Relaxed point defects in Si5Ge (Cmc21)

Each is one defect in a periodic cell, named by the atoms that it adds and removes. Nearby atoms may have rearranged, and its site needn't be the most stable one. Unless it was free, the lattice is the bulk crystal's, which may come from another functional.

One interstitial Ge atom (Ge13Si60, charge +1, atomic moments summing to 0.4 μB), relaxed in r2SCAN:
73
Lattice="-11.5653 0 0 -5.7827 10.0162 0 0 0 -12.7577" pbc="T T T"
Si -11.593 2.174 -12.034
Si -7.777 2.238 -11.97
Si -3.851 2.227 -11.971
Si -5.786 5.518 -12.045
Si -13.545 5.574 -11.978
Si -9.625 5.575 -11.978
Si -15.412 8.889 -11.994
Si -11.587 8.858 -12.008
Si -7.762 8.908 -11.969
Ge -11.621 2.16 -9.614
Si -7.742 2.215 -9.591
Si -3.882 2.211 -9.604
Si -13.545 5.57 -9.615
Si -9.633 5.582 -9.602
Ge -5.729 5.561 -9.65
Si -15.416 8.805 -9.64
Ge -11.586 8.89 -9.6
Si -7.727 8.884 -9.603
Si -9.653 0.978 -8.795
Si -5.813 1.138 -8.816
Si -2.017 1.062 -8.771
Si -3.828 4.41 -8.779
Si -11.618 4.494 -8.848
Si -7.694 4.483 -8.79
Si -13.529 7.747 -8.776
Si -9.63 7.778 -8.775
Si -5.8 7.807 -8.82
Ge -9.682 3.298 -7.622
Si -9.683 1.014 -6.391
Ge -5.811 1.101 -6.413
Si -1.982 1.088 -6.41
Si -3.872 4.423 -6.414
Ge -11.665 4.491 -6.359
Si -7.684 4.49 -6.401
Si -13.513 7.776 -6.409
Si -9.655 7.794 -6.413
Ge -5.803 7.783 -6.414
Si -11.615 2.154 -5.626
Si -7.761 2.227 -5.592
Si -3.857 2.228 -5.584
Si -5.75 5.533 -5.593
Si -13.613 5.609 -5.553
Si -9.62 5.6 -5.585
Si -11.586 8.854 -5.626
Si -7.753 8.903 -5.585
Si -15.396 8.84 -5.545
Ge -11.593 2.199 -3.207
Si -7.75 2.223 -3.214
Si -3.878 2.211 -3.219
Ge -5.788 5.549 -3.193
Si -13.526 5.558 -3.195
Si -9.652 5.553 -3.208
Si -15.429 8.874 -3.189
Ge -11.585 8.885 -3.218
Si -7.738 8.892 -3.22
Si -9.635 1.073 -2.4
Si -5.816 1.141 -2.445
Si -1.995 1.076 -2.403
Si -7.762 4.424 -2.402
Si -3.842 4.41 -2.392
Si -11.589 4.475 -2.445
Si -13.535 7.76 -2.388
Si -9.631 7.763 -2.399
Si -5.812 7.818 -2.439
Si -9.66 1.087 -0.027
Ge -5.818 1.111 -0.026
Si -1.969 1.094 -0.034
Si -7.736 4.442 -0.028
Si -3.863 4.423 -0.034
Ge -11.59 4.45 -0.03
Si -13.513 7.777 -0.029
Si -9.657 7.78 -0.027
Ge -5.815 7.787 -0.039

One interstitial Ge atom (Ge13Si60, charge -1, atomic moments summing to 0.4 μB), loosely relaxed in r2SCAN:
73
Lattice="-11.5653 0 0 -5.7827 10.0162 0 0 0 -12.7577" pbc="T T T"
Si -9.63 1.068 -12.726
Ge -5.807 1.111 -12.741
Si -1.989 1.075 -12.738
Si -7.685 4.484 -12.707
Si -3.964 4.481 -12.708
Si -13.528 7.772 -12.743
Si -9.68 7.76 -12.746
Ge -5.804 7.814 -12.746
Si -11.593 2.11 -11.968
Si -11.592 8.854 -11.981
Si -7.747 2.253 -11.928
Si -3.855 2.259 -11.929
Si -13.651 5.626 -11.873
Si -9.575 5.603 -11.883
Si -5.821 5.57 -11.935
Si -15.383 8.898 -11.921
Si -7.78 8.882 -11.933
Ge -11.588 2.248 -9.564
Si -7.732 2.235 -9.559
Si -3.875 2.233 -9.56
Si -15.432 8.906 -9.562
Ge -11.586 8.895 -9.567
Si -7.737 8.906 -9.567
Si -13.531 5.58 -9.534
Si -9.645 5.563 -9.536
Ge -5.801 5.575 -9.534
Si -9.629 1.099 -8.759
Si -1.988 1.098 -8.76
Si -5.806 1.151 -8.778
Si -11.594 4.51 -8.775
Si -5.805 7.845 -8.767
Si -7.756 4.43 -8.728
Si -3.851 4.434 -8.724
Si -13.55 7.787 -8.731
Si -9.629 7.779 -8.736
Si -9.643 1.101 -6.385
Ge -5.808 1.131 -6.357
Si -1.967 1.109 -6.386
Si -3.877 4.448 -6.359
Ge -11.59 4.464 -6.359
Si -7.729 4.451 -6.366
Si -13.524 7.799 -6.366
Si -9.659 7.796 -6.371
Ge -5.814 7.808 -6.358
Si -11.585 2.168 -5.633
Si -5.803 5.539 -5.581
Si -9.612 5.594 -5.565
Si -11.587 8.871 -5.584
Si -7.767 2.253 -5.528
Si -3.84 2.251 -5.531
Si -13.554 5.597 -5.549
Si -15.41 8.922 -5.539
Si -7.771 8.928 -5.535
Ge -11.59 2.177 -3.236
Si -3.874 2.238 -3.153
Ge -5.818 5.549 -3.168
Si -13.547 5.575 -3.18
Si -9.642 5.57 -3.205
Si -15.431 8.909 -3.166
Ge -11.594 8.895 -3.168
Si -7.746 8.916 -3.161
Si -7.748 2.239 -3.149
Si -11.599 4.454 -2.5
Si -5.814 1.152 -2.394
Si -9.641 7.762 -2.356
Si -5.81 7.828 -2.405
Si -9.637 1.097 -2.336
Si -1.989 1.109 -2.341
Si -7.789 4.441 -2.317
Si -3.852 4.44 -2.317
Si -13.555 7.766 -2.35
Ge -12.939 3.832 -0.464
Ge -10.286 3.844 -0.517

One interstitial Si atom (Ge12Si61, charge +2), relaxed in r2SCAN:
73
Lattice="-11.5653 0 0 -5.7827 10.0162 0 0 0 -12.7577" pbc="T T T"
Si -11.591 2.174 -12.041
Si -7.776 2.237 -11.982
Si -3.853 2.225 -11.976
Si -5.797 5.513 -12.04
Si -13.549 5.574 -11.981
Si -9.632 5.568 -11.985
Si -15.413 8.895 -11.989
Si -11.59 8.853 -12.012
Si -7.762 8.909 -11.975
Ge -11.624 2.173 -9.624
Si -7.721 2.209 -9.603
Si -3.878 2.208 -9.612
Si -13.544 5.575 -9.616
Si -9.645 5.584 -9.611
Ge -5.722 5.57 -9.637
Si -15.422 8.817 -9.628
Ge -11.586 8.884 -9.606
Si -7.734 8.889 -9.611
Si -9.633 1.013 -8.8
Si -5.798 1.129 -8.81
Si -2.014 1.064 -8.768
Si -3.824 4.402 -8.773
Si -11.598 4.483 -8.832
Si -7.704 4.466 -8.811
Si -13.53 7.756 -8.77
Si -9.63 7.779 -8.769
Si -5.813 7.819 -8.811
Si -9.626 3.277 -7.684
Si -9.665 1.058 -6.379
Ge -5.796 1.092 -6.41
Si -1.981 1.086 -6.407
Si -3.874 4.416 -6.411
Ge -11.637 4.471 -6.369
Si -7.719 4.461 -6.389
Si -13.515 7.779 -6.407
Si -9.658 7.791 -6.407
Ge -5.819 7.786 -6.41
Si -11.62 2.16 -5.618
Si -7.742 2.219 -5.582
Si -3.853 2.226 -5.574
Si -5.763 5.528 -5.615
Si -13.608 5.601 -5.556
Si -9.635 5.598 -5.569
Si -15.408 8.854 -5.562
Si -11.588 8.85 -5.615
Si -7.763 8.906 -5.572
Ge -11.59 2.206 -3.202
Si -7.747 2.223 -3.203
Si -3.876 2.212 -3.21
Ge -5.798 5.541 -3.206
Si -13.528 5.559 -3.195
Si -9.654 5.555 -3.197
Si -15.436 8.889 -3.197
Ge -11.587 8.883 -3.209
Si -7.739 8.891 -3.208
Si -9.635 1.081 -2.401
Si -5.812 1.138 -2.443
Si -1.991 1.077 -2.406
Si -7.764 4.424 -2.401
Si -3.848 4.412 -2.395
Si -11.592 4.478 -2.443
Si -13.544 7.764 -2.396
Si -9.633 7.764 -2.393
Si -5.809 7.814 -2.443
Si -9.659 1.087 -0.028
Ge -5.816 1.105 -0.025
Si -1.968 1.095 -0.034
Ge -11.596 4.448 -0.03
Si -7.742 4.441 -0.029
Si -3.869 4.423 -0.031
Si -13.518 7.777 -0.032
Si -9.658 7.779 -0.022
Ge -5.814 7.784 -0.036

One interstitial Si atom (Ge12Si61, charge -2), relaxed in r2SCAN:
73
Lattice="-11.5653 0 0 -5.7827 10.0162 0 0 0 -12.7577" pbc="T T T"
Si -1.961 1.079 -12.756
Si -9.637 1.061 -12.708
Ge -5.786 1.118 -12.735
Si -7.68 4.466 -12.71
Si -3.908 4.475 -12.729
Si -13.539 7.766 -12.747
Si -9.685 7.756 -12.746
Ge -5.799 7.797 -12.749
Si -11.604 2.151 -11.981
Si -5.793 5.545 -11.963
Si -11.595 8.853 -11.996
Si -7.773 8.882 -11.96
Si -7.741 2.24 -11.93
Si -3.813 2.267 -11.936
Si -13.603 5.621 -11.882
Si -9.551 5.609 -11.872
Si -15.378 8.892 -11.923
Si -7.729 2.233 -9.562
Si -3.86 2.249 -9.565
Ge -11.599 2.256 -9.579
Ge -5.801 5.57 -9.557
Si -15.423 8.916 -9.563
Ge -11.593 8.897 -9.579
Si -7.734 8.909 -9.585
Si -13.524 5.584 -9.541
Si -9.633 5.577 -9.529
Si -9.636 1.109 -8.767
Si -1.987 1.098 -8.761
Si -5.793 1.156 -8.791
Si -11.587 4.513 -8.786
Si -5.801 7.843 -8.791
Si -7.751 4.424 -8.727
Si -3.848 4.446 -8.723
Si -13.554 7.79 -8.729
Si -9.631 7.799 -8.735
Si -9.65 1.109 -6.387
Ge -5.799 1.133 -6.366
Si -1.967 1.109 -6.384
Si -7.737 4.443 -6.365
Ge -11.573 4.479 -6.371
Si -3.871 4.458 -6.357
Si -13.539 7.803 -6.364
Si -9.664 7.811 -6.372
Ge -5.808 7.804 -6.377
Si -11.589 2.185 -5.627
Si -5.811 5.537 -5.59
Si -9.605 5.612 -5.55
Si -11.597 8.875 -5.587
Si -7.762 2.244 -5.528
Si -3.837 2.259 -5.529
Si -13.542 5.599 -5.546
Si -15.42 8.933 -5.533
Si -7.762 8.922 -5.538
Ge -11.601 2.183 -3.224
Si -9.695 5.533 -3.191
Ge -5.842 5.535 -3.178
Si -13.553 5.562 -3.181
Si -15.446 8.912 -3.158
Ge -11.603 8.888 -3.168
Si -7.759 8.899 -3.163
Si -7.755 2.233 -3.144
Si -3.881 2.239 -3.15
Si -5.819 1.145 -2.391
Si -1.998 1.093 -2.355
Si -11.659 4.427 -2.407
Si -9.655 7.737 -2.362
Si -13.57 7.758 -2.356
Si -5.82 7.812 -2.411
Si -9.645 1.096 -2.323
Si -7.819 4.432 -2.317
Si -3.866 4.444 -2.326
Ge -10.306 3.886 -0.483
Si -12.905 3.842 -0.327

One interstitial Si atom (Ge12Si61, charge +1, atomic moments summing to 0.4 μB), relaxed in r2SCAN:
73
Lattice="-11.5653 0 0 -5.7827 10.0162 0 0 0 -12.7577" pbc="T T T"
Si -11.594 2.173 -12.034
Si -7.782 2.242 -11.963
Si -3.855 2.227 -11.971
Si -5.785 5.516 -12.04
Si -13.542 5.573 -11.972
Si -9.626 5.574 -11.975
Si -15.413 8.889 -11.991
Si -11.588 8.857 -12.007
Si -7.762 8.908 -11.969
Ge -11.627 2.155 -9.612
Si -7.752 2.221 -9.579
Si -3.888 2.211 -9.605
Si -13.529 5.561 -9.606
Si -9.634 5.581 -9.597
Ge -5.729 5.558 -9.643
Si -15.413 8.811 -9.636
Ge -11.587 8.892 -9.599
Si -7.728 8.884 -9.603
Si -9.662 0.999 -8.785
Si -5.819 1.14 -8.812
Si -2.026 1.059 -8.768
Si -3.823 4.409 -8.777
Si -11.59 4.47 -8.832
Si -7.712 4.481 -8.777
Si -13.528 7.744 -8.774
Si -9.631 7.78 -8.773
Si -5.799 7.809 -8.819
Si -9.649 3.287 -7.673
Si -9.685 1.048 -6.404
Ge -5.813 1.103 -6.411
Si -1.984 1.088 -6.407
Si -3.871 4.424 -6.412
Ge -11.634 4.472 -6.368
Si -7.708 4.479 -6.407
Si -13.515 7.777 -6.408
Si -9.656 7.795 -6.41
Ge -5.803 7.785 -6.413
Si -11.614 2.156 -5.628
Si -7.765 2.231 -5.601
Si -3.859 2.229 -5.583
Si -5.76 5.529 -5.602
Si -13.597 5.602 -5.566
Si -9.623 5.598 -5.587
Si -15.397 8.859 -5.554
Si -11.588 8.856 -5.624
Si -7.754 8.903 -5.583
Ge -11.592 2.197 -3.207
Si -7.754 2.226 -3.218
Si -3.88 2.212 -3.217
Ge -5.788 5.548 -3.199
Si -13.522 5.556 -3.204
Si -9.652 5.553 -3.209
Si -15.429 8.875 -3.195
Ge -11.586 8.885 -3.215
Si -7.737 8.892 -3.218
Si -9.634 1.072 -2.399
Si -5.82 1.143 -2.445
Si -1.996 1.077 -2.404
Si -7.761 4.426 -2.402
Si -3.841 4.412 -2.394
Si -11.587 4.473 -2.446
Si -13.536 7.757 -2.391
Si -9.631 7.762 -2.398
Si -5.81 7.816 -2.44
Si -9.66 1.087 -0.025
Ge -5.823 1.111 -0.022
Si -1.971 1.094 -0.034
Ge -11.589 4.449 -0.03
Si -7.736 4.445 -0.027
Si -3.861 4.425 -0.033
Si -13.514 7.775 -0.03
Si -9.657 7.78 -0.025
Ge -5.815 7.785 -0.038

One interstitial Si atom (Ge12Si61, charge -1, atomic moments summing to 0.3 μB), loosely relaxed in r2SCAN:
73
Lattice="-11.5653 0 0 -5.7827 10.0162 0 0 0 -12.7577" pbc="T T T"
Si -9.633 1.075 -12.727
Ge -5.8 1.114 -12.742
Si -1.982 1.087 -12.749
Si -7.661 4.482 -12.707
Si -3.915 4.472 -12.722
Si -13.525 7.771 -12.747
Si -9.675 7.763 -12.746
Ge -5.801 7.812 -12.747
Si -11.605 2.138 -11.975
Si -11.588 8.855 -11.982
Si -7.743 2.252 -11.928
Si -3.843 2.26 -11.932
Si -13.595 5.606 -11.895
Si -9.549 5.604 -11.878
Si -5.786 5.563 -11.943
Si -15.382 8.898 -11.922
Si -7.774 8.89 -11.935
Si -7.733 2.234 -9.558
Si -3.875 2.234 -9.562
Ge -11.593 2.251 -9.567
Si -15.434 8.907 -9.563
Ge -11.587 8.894 -9.568
Si -7.736 8.905 -9.568
Si -13.526 5.576 -9.544
Si -9.643 5.565 -9.533
Ge -5.801 5.573 -9.54
Si -9.632 1.101 -8.762
Si -1.989 1.097 -8.76
Si -5.806 1.15 -8.78
Si -11.593 4.51 -8.772
Si -5.804 7.843 -8.77
Si -7.756 4.43 -8.726
Si -3.85 4.435 -8.727
Si -13.552 7.785 -8.737
Si -9.629 7.78 -8.734
Si -9.649 1.104 -6.386
Ge -5.811 1.131 -6.36
Si -1.971 1.107 -6.386
Ge -11.593 4.462 -6.358
Si -7.738 4.453 -6.361
Si -3.879 4.451 -6.361
Si -13.528 7.799 -6.369
Si -9.661 7.793 -6.366
Ge -5.815 7.804 -6.36
Si -11.591 2.169 -5.629
Si -5.807 5.536 -5.58
Si -13.556 5.597 -5.55
Si -11.591 8.872 -5.587
Si -7.77 2.253 -5.53
Si -3.844 2.251 -5.536
Si -9.623 5.591 -5.549
Si -15.414 8.925 -5.542
Si -7.771 8.925 -5.536
Ge -11.599 2.178 -3.23
Si -3.876 2.236 -3.158
Ge -5.827 5.548 -3.166
Si -13.566 5.587 -3.184
Si -9.681 5.553 -3.182
Si -15.438 8.915 -3.168
Ge -11.595 8.898 -3.171
Si -7.752 8.909 -3.163
Si -7.753 2.241 -3.149
Si -11.658 4.44 -2.451
Si -5.817 1.155 -2.397
Si -13.56 7.776 -2.355
Si -9.648 7.756 -2.356
Si -5.814 7.827 -2.405
Si -9.642 1.101 -2.336
Si -1.994 1.104 -2.348
Si -7.802 4.442 -2.317
Si -3.855 4.436 -2.324
Ge -10.281 3.848 -0.51
Si -12.896 3.832 -0.422

Ge in place of one Si atom (Ge13Si59, charge -2), loosely relaxed in r2SCAN:
72
Lattice="-11.5653 0 0 -5.7827 10.0162 0 0 0 -12.7577" pbc="T T T"
Ge -5.755 1.108 -12.743
Ge -11.602 4.097 -12.682
Si -7.754 4.448 -12.736
Si -3.835 4.461 -12.737
Si -13.475 7.699 -12.747
Si -9.65 7.703 -12.742
Ge -5.784 7.795 -12.75
Si -13.431 5.509 -11.978
Si -9.716 5.494 -11.98
Si -5.793 5.517 -12.005
Si -11.561 8.831 -12.004
Si -15.336 8.871 -11.972
Si -7.785 8.887 -11.974
Si -7.722 2.23 -11.94
Si -3.806 2.257 -11.935
Ge -11.539 1.065 -11.542
Si -7.723 2.234 -9.564
Si -3.836 2.247 -9.562
Si -13.503 5.6 -9.605
Si -9.63 5.592 -9.607
Ge -5.791 5.573 -9.588
Ge -11.573 8.89 -9.585
Si -7.695 8.95 -9.615
Si -15.445 8.962 -9.619
Ge -11.566 2.266 -9.472
Si -5.778 1.156 -8.815
Si -7.757 4.446 -8.767
Si -3.825 4.459 -8.767
Si -11.575 4.561 -8.799
Si -13.554 7.794 -8.776
Si -9.591 7.802 -8.77
Si -5.786 7.855 -8.837
Si -9.614 1.112 -8.706
Si -1.964 1.108 -8.711
Ge -5.777 1.124 -6.399
Si -1.951 1.102 -6.352
Ge -11.567 4.473 -6.39
Si -7.728 4.453 -6.392
Si -3.853 4.453 -6.392
Si -13.503 7.779 -6.402
Si -9.635 7.786 -6.394
Ge -5.782 7.811 -6.412
Si -9.62 1.1 -6.349
Si -11.566 2.19 -5.602
Si -7.726 2.248 -5.551
Si -5.79 5.535 -5.619
Si -13.526 5.582 -5.554
Si -9.607 5.591 -5.55
Si -11.568 8.865 -5.617
Si -3.828 2.256 -5.546
Si -15.382 8.909 -5.548
Si -7.742 8.908 -5.545
Si -7.699 2.227 -3.18
Si -3.84 2.233 -3.175
Ge -11.56 2.27 -3.19
Ge -5.792 5.545 -3.197
Si -13.484 5.557 -3.186
Si -9.649 5.555 -3.183
Si -15.404 8.901 -3.177
Ge -11.566 8.879 -3.198
Si -7.716 8.903 -3.173
Si -9.613 1.105 -2.382
Si -5.769 1.138 -2.403
Si -1.939 1.104 -2.377
Si -7.755 4.427 -2.355
Si -3.826 4.441 -2.353
Si -13.52 7.753 -2.355
Si -9.613 7.758 -2.353
Si -5.779 7.816 -2.41
Si -11.569 4.518 -2.331
Si -9.542 1.034 -0.031
Si -1.982 1.081 -0.023
